Relaxed structures from a DFT study of these cases:
- the reaction Ga(CH3CN)* + CH3CN(g) → Ga(CH3CN)2* at a top Ga atom (originally bonded to 3 F and 2 O) on fluorinated β-Ga2O3(010), with 11.6 F per nm²
- the reaction Ga(CH3CN)2* + 3 F* → Ga vacancy + GaF3(CH3CN)2(g) at a top Ga atom (originally bonded to 3 F and 2 O) on fluorinated β-Ga2O3(010), with 11.6 F per nm²
- the reaction Ga* + 3 F* → Ga vacancy + GaF3(g) at a top Ga atom (originally bonded to 3 F and 2 O) on fluorinated β-Ga2O3(010), with 11.6 F per nm²
- the reaction Ga* + 3 F* + 2 CH3CN(g) → Ga vacancy + GaF3(CH3CN)2(g) at a top Ga atom (originally bonded to 3 F and 2 O) on fluorinated β-Ga2O3(010), with 11.6 F per nm²
- the vacancy left by removing a top Ga atom (originally bonded to 3 F and 2 O) and 3 F on fluorinated β-Ga2O3(010), with 11.6 F per nm²
- a top Ga atom (originally bonded to 3 F and 2 O) carrying 1 CH3CN on fluorinated β-Ga2O3(010), with 11.6 F per nm²
- a top Ga atom (originally bonded to 3 F and 2 O) carrying 2 CH3CN on fluorinated β-Ga2O3(010), with 11.6 F per nm²

They can include metastable forms and reference structures, such as a clean host or a free molecule. Learned potentials proposed many of the starting structures, and made any amorphous part.

A slab (4 C, 32 F, 48 Ga, 6 H, 2 N and 56 O atoms), relaxed in r2SCAN+rVV10 with the first 48 atoms held:
148
Lattice="11.595 0 0 -2.9132 11.8541 0 0 0 30" pbc="T T F"
F 0.421 1.846 6.002
F 6.207 1.847 6.006
F 2.45 10.017 6.001
F 8.243 10.016 6
F 1.438 5.93 6.186
F 7.235 5.929 6.186
F 4.337 5.929 6.371
F 10.134 5.93 6.371
Ga 0.072 5.023 7.224
Ga 5.868 5.022 7.224
Ga 2.802 6.839 7.224
Ga 8.6 6.838 7.224
F 1.545 0.019 7.572
F 7.342 0.02 7.572
Ga 1.18 1.976 7.566
Ga 6.975 1.976 7.567
O 1.456 3.825 7.609
F 4.438 3.794 7.647
O 7.253 3.825 7.608
F 10.237 3.793 7.646
O 1.418 8.035 7.608
O 7.216 8.034 7.609
F -1.565 8.067 7.646
F 4.232 8.066 7.645
Ga 1.692 9.885 7.566
Ga 7.489 9.884 7.566
F 1.327 11.842 7.574
F 7.126 11.844 7.573
O 0.003 5.939 8.832
O 2.871 5.923 8.832
O 5.801 5.938 8.832
O 8.669 5.922 8.832
O 2.711 2.022 8.922
O 8.508 2.022 8.923
Ga 2.882 4.02 8.894
Ga 8.68 4.019 8.893
Ga -0.009 7.841 8.893
Ga 5.79 7.84 8.894
O 0.161 9.838 8.921
O 5.959 9.839 8.92
Ga 4.268 1.071 9.055
Ga 10.066 1.071 9.054
O 0.104 1.823 9.086
O 5.9 1.823 9.087
O 2.77 10.037 9.085
O 8.567 10.038 9.085
Ga -1.396 10.79 9.053
Ga 4.402 10.79 9.053
Ga -0.046 4.849 10.32
Ga 5.76 4.835 10.309
Ga 2.913 7.023 10.309
Ga 8.72 7.014 10.313
O 4.148 3.97 10.393
O 9.95 3.956 10.384
O -1.279 7.907 10.373
O 4.521 7.895 10.376
O 7.321 3.823 10.476
O 1.536 3.865 10.463
O 1.348 8.036 10.473
O 7.136 7.997 10.453
Ga 7.323 9.994 10.546
O 10.068 0.047 10.571
O 4.259 0.088 10.616
Ga 7.124 1.829 10.58
Ga 1.346 1.873 10.551
Ga 1.543 10.034 10.577
O -1.396 11.816 10.571
O 4.412 11.772 10.618
O 0.041 5.901 11.841
O 8.615 5.96 11.83
Ga 8.758 4.042 11.898
Ga 2.962 4.104 11.906
O 5.834 5.838 11.859
O 2.814 6.024 11.862
Ga -0.088 7.824 11.887
Ga 5.718 7.762 11.879
O 2.778 2.105 11.983
O 8.58 2.057 11.982
O 0.093 9.807 11.988
O 5.904 9.764 11.984
O 8.533 9.853 12.036
Ga 10.16 1.071 12.1
O 5.982 1.883 12.131
O 0.147 1.995 12.055
O 2.692 9.957 12.112
Ga -1.486 10.783 12.096
Ga 4.334 1.072 12.209
Ga 4.333 10.767 12.196
Ga 2.836 7.107 13.349
O 9.945 4.17 13.435
Ga 5.796 4.807 13.372
Ga -0.022 4.917 13.378
Ga 8.661 6.964 13.354
O -1.317 7.744 13.374
O 4.502 7.774 13.37
O 7.09 7.87 13.446
Ga 1.422 1.922 13.517
O 7.356 3.875 13.515
O 1.535 3.973 13.464
O 4.137 4.137 13.468
O 1.258 8.005 13.52
Ga 7.288 9.903 13.51
O 1.417 0.019 13.572
Ga 7.257 1.797 13.606
Ga 1.444 10.045 13.62
O 7.244 11.816 13.562
O 4.262 0.082 13.764
O 4.417 11.74 13.779
O 8.737 2.115 14.771
F -0.085 2.171 14.808
O 2.787 2.206 14.797
F 2.826 6.067 14.838
F 8.831 9.635 14.762
F 2.998 9.724 14.772
F 5.805 1.946 14.871
Ga 8.756 3.975 14.888
Ga 2.864 4.071 14.887
F 5.944 5.852 14.882
F 0.092 5.951 14.887
F 8.639 5.986 14.893
Ga 5.634 7.812 14.86
Ga -0.224 7.937 14.871
O 6.032 9.622 14.883
O 0 9.796 14.886
Ga 10.106 0.917 15.149
Ga -1.452 10.955 15.177
Ga 4.083 1.069 15.445
Ga 4.679 10.748 15.381
F 8.59 11.791 16.017
F 8.9 0.068 16.256
F 2.426 0.175 16.308
F 4.906 7.553 16.441
F 8.603 4.138 16.63
F 2.636 4.363 16.601
F -0.702 7.769 16.555
N 1.933 11.523 16.587
N 4.523 2.368 17.011
F 4.272 10.307 17.037
C 1.922 10.534 17.169
H 2.537 8.585 17.336
C 4.989 3.317 17.462
H 5.068 5.382 17.531
H 6.638 4.54 17.7
H 0.831 8.896 17.807
C 1.857 9.274 17.844
C 5.578 4.521 17.973
H 2.193 9.39 18.874
H 5.476 4.555 19.058

A slab (4 C, 32 F, 48 Ga, 6 H, 2 N and 56 O atoms), relaxed in r2SCAN+rVV10 with the first 48 atoms held:
148
Lattice="11.595 0 0 -2.9132 11.8541 0 0 0 30" pbc="T T F"
F 0.421 1.846 6.002
F 6.207 1.847 6.006
F 2.45 10.017 6.001
F 8.243 10.016 6
F 1.438 5.93 6.186
F 7.235 5.929 6.186
F 4.337 5.929 6.371
F 10.134 5.93 6.371
Ga 0.072 5.023 7.224
Ga 5.868 5.022 7.224
Ga 2.802 6.839 7.224
Ga 8.6 6.838 7.224
F 1.545 0.019 7.572
F 7.342 0.02 7.572
Ga 1.18 1.976 7.566
Ga 6.975 1.976 7.567
O 1.456 3.825 7.609
F 4.438 3.794 7.647
O 7.253 3.825 7.608
F 10.237 3.793 7.646
O 1.418 8.035 7.608
O 7.216 8.034 7.609
F -1.565 8.067 7.646
F 4.232 8.066 7.645
Ga 1.692 9.885 7.566
Ga 7.489 9.884 7.566
F 1.327 11.842 7.574
F 7.126 11.844 7.573
O 0.003 5.939 8.832
O 2.871 5.923 8.832
O 5.801 5.938 8.832
O 8.669 5.922 8.832
O 2.711 2.022 8.922
O 8.508 2.022 8.923
Ga 2.882 4.02 8.894
Ga 8.68 4.019 8.893
Ga -0.009 7.841 8.893
Ga 5.79 7.84 8.894
O 0.161 9.838 8.921
O 5.959 9.839 8.92
Ga 4.268 1.071 9.055
Ga 10.066 1.071 9.054
O 0.104 1.823 9.086
O 5.9 1.823 9.087
O 2.77 10.037 9.085
O 8.567 10.038 9.085
Ga -1.396 10.79 9.053
Ga 4.402 10.79 9.053
Ga -0.048 4.856 10.336
Ga 5.759 4.855 10.333
Ga 2.925 7.019 10.312
Ga 8.719 6.998 10.334
O 4.148 3.98 10.396
O 9.938 3.984 10.4
O -1.275 7.894 10.39
O 4.526 7.911 10.384
Ga 7.149 1.867 10.534
O 1.535 3.858 10.474
O 7.331 3.863 10.455
O 1.34 8.004 10.469
O 7.147 8.01 10.473
O 4.258 0.059 10.598
O 10.075 0.062 10.59
Ga 1.338 1.873 10.553
Ga 1.524 10.002 10.553
Ga 7.335 10.007 10.565
O -1.384 11.811 10.569
O 4.414 11.8 10.567
O 8.582 2.067 11.939
Ga 2.972 4.089 11.917
Ga 8.747 4.078 11.943
O 0.024 5.851 11.903
O 5.817 5.875 11.886
O 2.823 6.006 11.857
O 8.626 6.006 11.892
Ga -0.093 7.775 11.907
Ga 5.732 7.792 11.897
O 5.951 1.951 12.026
O 2.804 2.084 11.99
O 0.102 9.779 11.981
O 5.919 9.789 11.993
Ga 10.163 1.079 12.147
O 0.183 1.957 12.075
O 2.693 9.911 12.075
O 8.504 9.92 12.097
Ga 4.322 10.741 12.069
Ga -1.473 10.761 12.077
Ga 4.367 1.055 12.168
Ga 7.241 1.866 13.45
O 7.362 3.922 13.425
Ga -0.064 4.782 13.412
Ga 5.802 4.835 13.415
Ga 8.651 7 13.433
Ga 2.866 7.057 13.352
O -1.319 7.801 13.419
O 4.479 7.857 13.367
Ga 1.501 1.848 13.512
O 1.553 3.913 13.497
O 9.917 4.015 13.477
O 4.139 4.137 13.487
O 1.296 7.977 13.505
O 7.101 7.968 13.546
Ga 1.452 10.027 13.561
Ga 7.266 10.076 13.586
O -1.399 11.801 13.58
O 4.346 11.799 13.553
O 4.34 0.072 13.737
O 10.151 0.119 13.703
F 5.773 2.071 14.696
O 8.452 2.026 14.824
F 0.176 1.959 14.871
O 2.823 2.125 14.875
Ga 2.877 4.023 14.909
F 0.112 5.904 14.859
F 2.829 6.044 14.853
F 5.866 5.974 14.869
F 8.77 5.958 14.927
Ga -0.135 7.856 14.865
Ga 5.61 7.92 14.859
O 0.098 9.736 14.876
F 2.979 9.795 14.859
O 5.944 9.773 14.919
F 8.737 9.788 14.905
Ga 8.683 3.907 15.061
Ga -1.336 10.828 15.139
Ga 4.54 10.886 15.127
Ga 10.066 1.356 15.299
Ga 4.284 1.17 15.366
F 10.118 3.278 16.119
F 7.436 4.221 16.292
F 4.819 7.791 16.435
F 10.138 0.167 16.567
F 2.763 4.324 16.629
F -0.496 7.744 16.584
N 1.396 11.535 16.605
F -1.378 11.721 16.621
F 4.143 11.696 16.609
N 4.768 2.353 16.966
C 1.628 10.592 17.213
C 5.057 3.319 17.516
H 5.279 5.364 17.51
H 2.821 8.94 17.505
H 1.065 8.691 17.756
C 1.904 9.379 17.913
C 5.371 4.531 18.211
H 6.399 4.487 18.568
H 4.666 4.667 19.031
H 2.036 9.581 18.976

A slab (4 C, 32 F, 48 Ga, 6 H, 2 N and 56 O atoms), relaxed in r2SCAN+rVV10 with the first 48 atoms held:
148
Lattice="11.595 0 0 -2.9132 11.8541 0 0 0 30" pbc="T T F"
F 0.421 1.846 6.002
F 6.207 1.847 6.006
F 2.45 10.017 6.001
F 8.243 10.016 6
F 1.438 5.93 6.186
F 7.235 5.929 6.186
F 4.337 5.929 6.371
F 10.134 5.93 6.371
Ga 0.072 5.023 7.224
Ga 5.868 5.022 7.224
Ga 2.802 6.839 7.224
Ga 8.6 6.838 7.224
F 1.545 0.019 7.572
F 7.342 0.02 7.572
Ga 1.18 1.976 7.566
Ga 6.975 1.976 7.567
O 1.456 3.825 7.609
F 4.438 3.794 7.647
O 7.253 3.825 7.608
F 10.237 3.793 7.646
O 1.418 8.035 7.608
O 7.216 8.034 7.609
F -1.565 8.067 7.646
F 4.232 8.066 7.645
Ga 1.692 9.885 7.566
Ga 7.489 9.884 7.566
F 1.327 11.842 7.574
F 7.126 11.844 7.573
O 0.003 5.939 8.832
O 2.871 5.923 8.832
O 5.801 5.938 8.832
O 8.669 5.922 8.832
O 2.711 2.022 8.922
O 8.508 2.022 8.923
Ga 2.882 4.02 8.894
Ga 8.68 4.019 8.893
Ga -0.009 7.841 8.893
Ga 5.79 7.84 8.894
O 0.161 9.838 8.921
O 5.959 9.839 8.92
Ga 4.268 1.071 9.055
Ga 10.066 1.071 9.054
O 0.104 1.823 9.086
O 5.9 1.823 9.087
O 2.77 10.037 9.085
O 8.567 10.038 9.085
Ga -1.396 10.79 9.053
Ga 4.402 10.79 9.053
Ga -0.046 4.849 10.32
Ga 5.759 4.835 10.309
Ga 2.913 7.023 10.309
Ga 8.72 7.014 10.313
O 4.147 3.97 10.393
O 9.949 3.956 10.384
O -1.279 7.907 10.373
O 4.521 7.895 10.376
O 7.321 3.823 10.476
O 1.536 3.866 10.463
O 1.348 8.035 10.473
O 7.136 7.997 10.453
Ga 7.323 9.994 10.546
O 10.067 0.047 10.57
O 4.259 0.088 10.616
Ga 7.124 1.829 10.58
Ga 1.346 1.873 10.552
Ga 1.543 10.033 10.577
O -1.396 11.816 10.571
O 4.412 11.772 10.618
O 0.041 5.901 11.841
O 8.614 5.96 11.83
Ga 8.757 4.042 11.898
Ga 2.961 4.105 11.905
O 5.834 5.838 11.859
O 2.814 6.025 11.862
Ga -0.089 7.824 11.887
Ga 5.718 7.762 11.88
O 2.777 2.105 11.982
O 8.58 2.057 11.981
O 0.093 9.807 11.988
O 5.904 9.763 11.984
O 8.532 9.852 12.036
Ga 10.16 1.071 12.1
O 5.982 1.883 12.131
O 0.146 1.995 12.055
O 2.692 9.956 12.111
Ga -1.486 10.783 12.096
Ga 4.334 1.072 12.209
Ga 4.333 10.767 12.196
Ga 2.836 7.107 13.349
O 9.944 4.17 13.436
Ga 5.796 4.806 13.371
Ga -0.022 4.917 13.379
Ga 8.661 6.963 13.355
O -1.316 7.743 13.375
O 4.503 7.773 13.37
O 7.09 7.869 13.447
Ga 1.421 1.922 13.517
O 7.357 3.875 13.514
O 1.534 3.973 13.464
O 4.136 4.137 13.467
O 1.258 8.005 13.52
Ga 7.288 9.904 13.51
O 1.417 0.019 13.572
Ga 7.256 1.797 13.606
Ga 1.444 10.045 13.619
O 7.243 11.816 13.562
O 4.261 0.082 13.763
O 4.416 11.74 13.779
O 8.736 2.114 14.771
F -0.086 2.171 14.81
O 2.787 2.206 14.797
F 2.826 6.066 14.838
F 8.83 9.634 14.761
F 2.998 9.723 14.772
F 5.805 1.947 14.871
Ga 8.756 3.975 14.889
Ga 2.864 4.07 14.886
F 5.943 5.849 14.881
F 0.092 5.952 14.887
F 8.638 5.986 14.894
Ga 5.636 7.813 14.859
Ga -0.223 7.937 14.871
O 6.032 9.623 14.883
O -0.001 9.796 14.884
Ga 10.106 0.917 15.149
Ga -1.453 10.955 15.177
Ga 4.082 1.067 15.445
Ga 4.677 10.748 15.381
F 8.591 11.791 16.017
F 8.899 0.069 16.255
F 2.427 0.174 16.308
F 4.914 7.548 16.442
F 8.603 4.135 16.631
F 2.645 4.363 16.601
F -0.697 7.772 16.557
N 1.934 11.518 16.583
N 4.522 2.361 17.012
F 4.274 10.305 17.037
C 1.92 10.535 17.177
H 5.125 5.38 17.42
H 2.559 8.598 17.395
C 4.977 3.317 17.459
H 6.635 4.504 17.813
H 0.834 8.892 17.805
C 1.853 9.285 17.868
C 5.551 4.531 17.964
H 2.15 9.424 18.908
H 5.318 4.639 19.024

A molecule (4 C, 3 F, 1 Ga, 6 H and 2 N atoms), relaxed in r2SCAN+rVV10:
16
pbc="F F F"
Ga -0.005 -0.003 0.002
F -0.257 1.093 1.359
F 1.378 0.223 -1.066
F -1.135 -1.323 -0.287
N 1.176 -1.294 1.267
C 1.79 -1.984 1.947
C 2.56 -2.851 2.802
H 3.587 -2.906 2.443
H 2.557 -2.462 3.82
H 2.126 -3.851 2.8
N -1.185 1.291 -1.264
C -1.792 1.983 -1.946
C -2.554 2.854 -2.805
H -1.998 3.046 -3.722
H -2.744 3.8 -2.297
H -3.506 2.386 -3.054
